Relaxed structures: R-3m LiCoO2(10-14) on Pm-3m SrTiO3(110)

4 cells of LiCoO2(10-14) on 3 of SrTiO3(110), with [1-210] along [1-10]; the film is strained by +3.8% and −1.6% in the plane and −0.8% along its normal. The learned potential PET-MAD placed the film on the substrate, for up to three pairs of terminations. DFT then relaxed up to 6 Å on each side of the interface, with the rest of the substrate held and the rest of the film rigid, and the same atoms of each slab alone.

The interface (36 Co, 36 Li, 135 O, 21 Sr and 21 Ti atoms), relaxed in r2SCAN+rVV10:
249
Lattice="0 5.5182 0 -11.7059 0 0 0 0 50.4" pbc="T T F"
O -9.752 4.438 6.973
O -5.85 4.438 6.973
O -1.948 4.438 6.973
O -11.704 2.602 7.879
O -7.802 2.602 7.879
O -3.9 2.602 7.879
Ti -9.754 3.034 8.002
Ti -5.852 3.034 8.002
Ti -1.95 3.034 8.002
Sr -11.704 0.075 8.055
Sr -7.802 0.075 8.055
Sr -3.901 0.075 8.055
O -9.754 1.203 9.292
O -5.852 1.203 9.292
O -1.95 1.203 9.292
O -9.755 3.964 9.552
O -5.854 3.964 9.552
O -1.952 3.964 9.552
Ti -9.753 0.065 10.779
Ti -5.851 0.065 10.779
Ti -1.949 0.065 10.779
Sr -11.705 2.793 10.825
Sr -7.803 2.793 10.825
Sr -3.901 2.793 10.825
O -7.804 5.502 10.787
O -3.902 5.502 10.787
O 0 5.502 10.787
O -9.755 1.38 12.172
O -5.853 1.38 12.172
O -1.951 1.38 12.172
O -9.755 4.139 12.172
O -5.853 4.139 12.172
O -1.951 4.139 12.172
Sr -7.804 0 13.552
Sr -3.902 0 13.552
Sr 0 0 13.552
Ti -9.755 2.759 13.552
O -7.804 2.759 13.552
Ti -5.853 2.759 13.552
O -3.902 2.759 13.552
Ti -1.951 2.759 13.552
O 0 2.759 13.552
O -9.755 1.38 14.931
O -5.853 1.38 14.931
O -1.951 1.38 14.931
O -9.755 4.139 14.931
O -5.853 4.139 14.931
O -1.951 4.139 14.931
Ti -9.755 0 16.311
O -7.804 0 16.311
Ti -5.853 0 16.311
O -3.902 0 16.311
Ti -1.951 0 16.311
O 0 0 16.311
Sr -7.804 2.759 16.311
Sr -3.902 2.759 16.311
Sr 0 2.759 16.311
O -9.755 1.38 17.69
O -5.853 1.38 17.69
O -1.951 1.38 17.69
O -9.755 4.139 17.69
O -5.853 4.139 17.69
O -1.951 4.139 17.69
Sr -7.804 0 19.07
Sr -3.902 0 19.07
Sr 0 0 19.07
Ti -9.755 2.759 19.07
O -7.804 2.759 19.07
Ti -5.853 2.759 19.07
O -3.902 2.759 19.07
Ti -1.951 2.759 19.07
O 0 2.759 19.07
O -9.753 4.189 20.351
O -5.863 4.157 20.389
O -1.938 4.161 20.384
O -9.752 1.419 20.525
O -5.852 1.411 20.544
O -1.949 1.413 20.544
Sr -7.788 2.763 21.744
Sr -0.012 2.768 21.741
Ti -9.756 0.025 21.834
Sr -3.903 2.746 21.755
O -7.778 5.481 21.844
O -3.9 5.459 21.755
O -0.015 5.481 21.844
Ti -5.837 0.02 21.87
Ti -1.976 0.024 21.868
O -9.745 3.853 22.916
O -5.806 3.861 23.01
O -1.998 3.865 23.001
O -9.744 1.056 23.377
O -5.756 1.058 23.464
O -2.043 1.062 23.459
O -11.699 2.518 24.442
Ti -9.752 2.881 24.422
O -7.804 2.5 24.48
Ti -5.867 2.864 24.494
Ti -1.93 2.868 24.481
Sr -11.646 0.001 24.659
Sr -7.852 0.015 24.693
O -3.892 2.638 24.74
Sr -3.916 5.503 24.948
O -9.734 4.231 25.533
O -6.107 4.217 25.652
O -1.696 4.225 25.651
O -11.459 0.231 27.32
Li -9.837 4.301 27.414
O -7.98 0.206 27.514
O -5.333 0.234 27.524
O -11.438 2.934 27.528
Co -6.61 4.311 27.513
Co -1.075 4.317 27.486
O -2.363 0.215 27.642
Li -9.857 1.613 27.648
Co -0.968 1.586 27.629
O -7.976 2.932 27.62
Co -6.639 1.576 27.665
Li -3.907 1.629 27.734
O -5.372 2.913 27.691
O -2.331 2.933 27.729
Li -3.925 4.249 27.763
O -6.886 4.349 29.426
O -1.04 4.355 29.43
Li -11.168 0.155 29.472
Co -8.209 0.191 29.473
Li -5.272 0.18 29.547
O -6.918 1.561 29.474
O -1.087 1.562 29.467
Li -11.159 3.007 29.496
Co -8.199 2.961 29.499
Co -2.381 0.199 29.555
O -9.541 1.576 29.568
Li -5.289 2.97 29.613
Co -2.364 2.958 29.588
O -9.533 4.335 29.552
O -3.681 1.581 29.666
O -3.678 4.334 29.659
O -8.343 0.194 31.401
O -8.344 2.959 31.43
O -2.473 0.195 31.476
Co -9.662 1.577 31.489
Li -6.754 1.572 31.537
Co -3.8 1.577 31.538
Li -0.874 1.574 31.544
O -2.474 2.96 31.502
Co -9.662 4.337 31.486
Li -6.754 4.341 31.502
Co -3.801 4.338 31.538
Li -0.878 4.341 31.515
O -10.985 0.198 31.563
O -5.128 0.198 31.58
O -10.983 2.956 31.566
O -5.128 2.956 31.586
O -9.782 1.58 33.423
O -3.929 1.58 33.423
O -9.782 4.339 33.423
O -3.929 4.339 33.423
Co -11.104 0.197 33.484
Li -8.178 0.199 33.484
Co -5.251 0.197 33.484
Li -2.325 0.199 33.484
O -6.574 1.572 33.544
O -0.721 1.572 33.544
Co -11.104 2.956 33.484
Li -8.178 2.959 33.484
Co -5.251 2.956 33.484
Li -2.325 2.959 33.484
O -6.574 4.331 33.544
O -0.721 4.331 33.544
O -11.227 0.201 35.395
O -5.374 0.201 35.395
O -11.227 2.96 35.395
O -5.374 2.96 35.395
O -8.019 0.193 35.517
O -2.166 0.193 35.517
Li -9.623 1.579 35.456
Co -6.696 1.576 35.456
Li -3.77 1.579 35.456
Co -0.844 1.576 35.456
O -8.019 2.952 35.517
O -2.166 2.952 35.517
Li -9.623 4.338 35.456
Co -6.696 4.335 35.456
Li -3.77 4.338 35.456
Co -0.844 4.335 35.456
Li -11.068 0.199 37.429
Co -8.142 0.197 37.428
Li -5.215 0.199 37.429
Co -2.289 0.197 37.428
O -6.819 1.58 37.367
O -0.966 1.58 37.367
Li -11.068 2.959 37.429
Co -8.142 2.956 37.428
Li -5.215 2.959 37.429
Co -2.289 2.956 37.428
O -6.819 4.339 37.367
O -0.966 4.339 37.367
O -9.464 1.572 37.489
O -3.611 1.572 37.489
O -9.464 4.331 37.489
O -3.611 4.331 37.489
O -8.264 0.201 39.339
O -2.411 0.201 39.339
O -8.264 2.96 39.339
O -2.411 2.96 39.339
Co -9.587 1.576 39.4
Li -6.66 1.579 39.401
Co -3.734 1.576 39.4
Li -0.807 1.579 39.401
Co -9.587 4.335 39.4
Li -6.66 4.338 39.401
Co -3.734 4.335 39.4
Li -0.807 4.338 39.401
O -10.909 0.193 39.461
O -5.056 0.193 39.461
O -10.909 2.952 39.461
O -5.056 2.952 39.461
O -9.706 1.575 41.31
O -3.853 1.575 41.31
O -9.706 4.334 41.31
O -3.853 4.334 41.31
Co -11.02 0.195 41.386
Li -8.158 0.199 41.404
Co -5.167 0.195 41.386
Li -2.305 0.199 41.404
Co -11.02 2.954 41.386
Li -8.158 2.958 41.404
Co -5.167 2.954 41.386
Li -2.305 2.958 41.404
O -6.472 1.574 41.472
O -0.619 1.574 41.472
O -6.472 4.333 41.472
O -0.619 4.333 41.472
O -11.148 0.194 43.303
O -5.295 0.194 43.303
Co -6.641 1.575 43.294
Co -0.788 1.575 43.294
O -11.148 2.953 43.303
O -5.295 2.953 43.303
Co -6.641 4.334 43.294
Co -0.788 4.334 43.294
O -7.91 0.195 43.379
O -2.057 0.195 43.379
Li -9.463 1.58 43.387
Li -3.61 1.58 43.387
O -7.91 2.954 43.379
O -2.057 2.954 43.379
Li -9.463 4.339 43.387
Li -3.61 4.339 43.387

The strained slab of R-3m LiCoO2(10-14) alone (36 Co, 36 Li and 72 O atoms), relaxed in r2SCAN+rVV10:
144
Lattice="0 5.5182 0 -11.7059 0 0 0 0 30.24" pbc="T T F"
O -11.313 0.191 7.196
O -5.46 0.191 7.196
Li -9.758 1.575 7.209
Li -3.905 1.575 7.209
O -11.313 2.95 7.196
O -5.46 2.95 7.196
Li -9.758 4.334 7.209
Li -3.905 4.334 7.209
O -8.065 0.191 7.291
O -2.212 0.191 7.291
Co -6.718 1.571 7.283
Co -0.866 1.571 7.283
O -8.065 2.95 7.291
O -2.212 2.95 7.291
Co -6.718 4.33 7.283
Co -0.866 4.33 7.283
O -6.894 1.571 9.121
O -1.041 1.571 9.121
O -6.894 4.33 9.121
O -1.041 4.33 9.121
Li -11.081 0.192 9.174
Co -8.198 0.191 9.192
Li -5.228 0.192 9.174
Co -2.345 0.191 9.192
Li -11.081 2.951 9.174
Co -8.198 2.95 9.192
Li -5.228 2.951 9.174
Co -2.345 2.95 9.192
O -9.514 1.571 9.268
O -3.661 1.571 9.268
O -9.514 4.33 9.268
O -3.661 4.33 9.268
O -8.315 0.191 11.117
O -2.462 0.191 11.117
O -8.315 2.95 11.117
O -2.462 2.95 11.117
O -10.961 0.191 11.234
O -5.108 0.191 11.234
Co -9.637 1.571 11.173
Li -6.717 1.571 11.19
Co -3.784 1.571 11.173
Li -0.864 1.571 11.19
O -10.961 2.95 11.234
O -5.108 2.95 11.234
Co -9.637 4.33 11.173
Li -6.717 4.33 11.19
Co -3.784 4.33 11.173
Li -0.864 4.33 11.19
Co -11.079 0.19 13.144
Li -8.153 0.193 13.145
Co -5.226 0.19 13.144
Li -2.3 0.193 13.145
O -9.757 1.573 13.083
O -3.904 1.573 13.083
Co -11.079 2.949 13.144
Co -5.226 2.949 13.144
Li -8.153 2.952 13.145
Li -2.3 2.952 13.145
O -9.757 4.332 13.083
O -3.904 4.332 13.083
O -6.549 1.565 13.205
O -0.696 1.565 13.205
O -6.549 4.324 13.205
O -0.696 4.324 13.205
O -11.202 0.194 15.055
O -5.349 0.194 15.055
Li -9.598 1.572 15.117
Co -6.672 1.569 15.116
Li -3.745 1.572 15.117
Co -0.819 1.569 15.116
O -11.202 2.953 15.055
O -5.349 2.953 15.055
Li -9.598 4.331 15.117
Co -6.672 4.328 15.116
Li -3.745 4.331 15.117
Co -0.819 4.328 15.116
O -7.994 0.186 15.177
O -2.141 0.186 15.177
O -7.994 2.945 15.177
O -2.141 2.945 15.177
O -6.794 1.573 17.028
O -0.941 1.573 17.028
O -6.794 4.332 17.028
O -0.941 4.332 17.028
Li -11.043 0.193 17.089
Co -8.117 0.19 17.089
Li -5.191 0.193 17.089
Co -2.264 0.19 17.089
O -9.44 1.565 17.149
O -3.587 1.565 17.149
Co -8.117 2.949 17.089
Co -2.264 2.949 17.089
Li -11.043 2.952 17.089
Li -5.191 2.952 17.089
O -9.44 4.324 17.149
O -3.587 4.324 17.149
O -8.239 0.194 19
O -2.387 0.194 19
O -8.239 2.953 19
O -2.387 2.953 19
O -10.885 0.186 19.122
O -5.032 0.186 19.122
Co -9.562 1.569 19.061
Li -6.636 1.572 19.061
Co -3.709 1.569 19.061
Li -0.783 1.572 19.061
O -10.885 2.945 19.122
O -5.032 2.945 19.122
Co -9.562 4.328 19.061
Li -6.636 4.331 19.061
Co -3.709 4.328 19.061
Li -0.783 4.331 19.061
Co -10.995 0.188 21.047
Co -5.142 0.188 21.047
O -9.681 1.568 20.971
O -3.828 1.568 20.971
Co -10.995 2.947 21.047
Co -5.142 2.947 21.047
O -9.681 4.327 20.971
O -3.828 4.327 20.971
Li -8.134 0.192 21.064
Li -2.281 0.192 21.064
O -6.447 1.567 21.133
O -0.594 1.567 21.133
Li -8.134 2.951 21.064
Li -2.281 2.951 21.064
O -6.447 4.326 21.133
O -0.594 4.326 21.133
O -11.123 0.187 22.964
O -7.885 0.188 23.039
O -5.27 0.187 22.964
O -2.032 0.188 23.039
Li -9.439 1.573 23.048
Co -6.617 1.568 22.954
Li -3.586 1.573 23.048
Co -0.764 1.568 22.954
O -11.123 2.946 22.964
O -7.885 2.947 23.039
O -5.27 2.946 22.964
O -2.032 2.947 23.039
Li -9.439 4.332 23.048
Co -6.617 4.327 22.954
Li -3.586 4.332 23.048
Co -0.764 4.327 22.954
